Relaxed structures: P-4m2 AlGaAs2(112) [zincblende (110)] on F-43m BP(110)

1 cell of AlGaAs2(112) on 3 of BP(110), with [1-10] along [1-1-2]; the film is strained by −1.9% and −2.1% in the plane and +1.3% along its normal. The learned potential PET-MAD placed the film on the substrate, for up to three pairs of terminations. DFT then relaxed up to 6 Å on each side of the interface, with the rest of the substrate held and the rest of the film rigid, and the same atoms of each slab alone.

The strained slab of P-4m2 AlGaAs2(112) [zincblende (110)] alone (11 Al, 22 As and 11 Ga atoms), relaxed in r2SCAN+rVV10:
44
Lattice="3.201 4.527 0 -6.4021 4.527 0 0 0 34.56" pbc="T T F"
As -0.491 2.507 6.881
As -3.683 4.794 6.885
Al -1.396 4.616 7.583
Ga -4.607 6.893 7.586
Ga -1.152 1.587 9.08
Al -4.339 3.853 9.061
As -0.375 6.078 9.196
As -3.565 8.345 9.198
As -0.381 2.661 11.17
As -3.6 4.921 11.169
Ga -1.175 4.952 11.224
Al -4.361 7.222 11.22
Al -1.155 1.581 13.222
Ga -4.37 3.836 13.228
As -0.368 6.078 13.22
As -3.591 8.346 13.228
As -3.563 4.942 15.248
Al -1.149 4.972 15.25
As -0.385 2.683 15.256
Ga -4.364 7.227 15.255
Ga -1.157 1.564 17.283
Al -4.345 3.836 17.278
As -0.379 6.074 17.284
As -3.558 8.334 17.276
As -0.351 2.671 19.304
As -3.574 4.938 19.312
Ga -1.152 4.955 19.311
Al -4.339 7.227 19.306
Al -1.132 1.564 21.333
Ga -4.347 3.819 21.339
As -0.345 6.062 21.332
As -3.568 8.329 21.339
Al -1.151 4.954 23.334
Ga -4.356 7.2 23.343
As -0.379 2.659 23.378
As -3.572 4.905 23.389
As -0.364 6.079 25.351
As -3.562 8.325 25.366
Ga -1.136 1.569 25.475
Al -4.346 3.846 25.492
Ga -1.384 4.604 26.958
Al -4.606 6.873 26.98
As -0.496 2.499 27.67
As -3.669 4.776 27.659
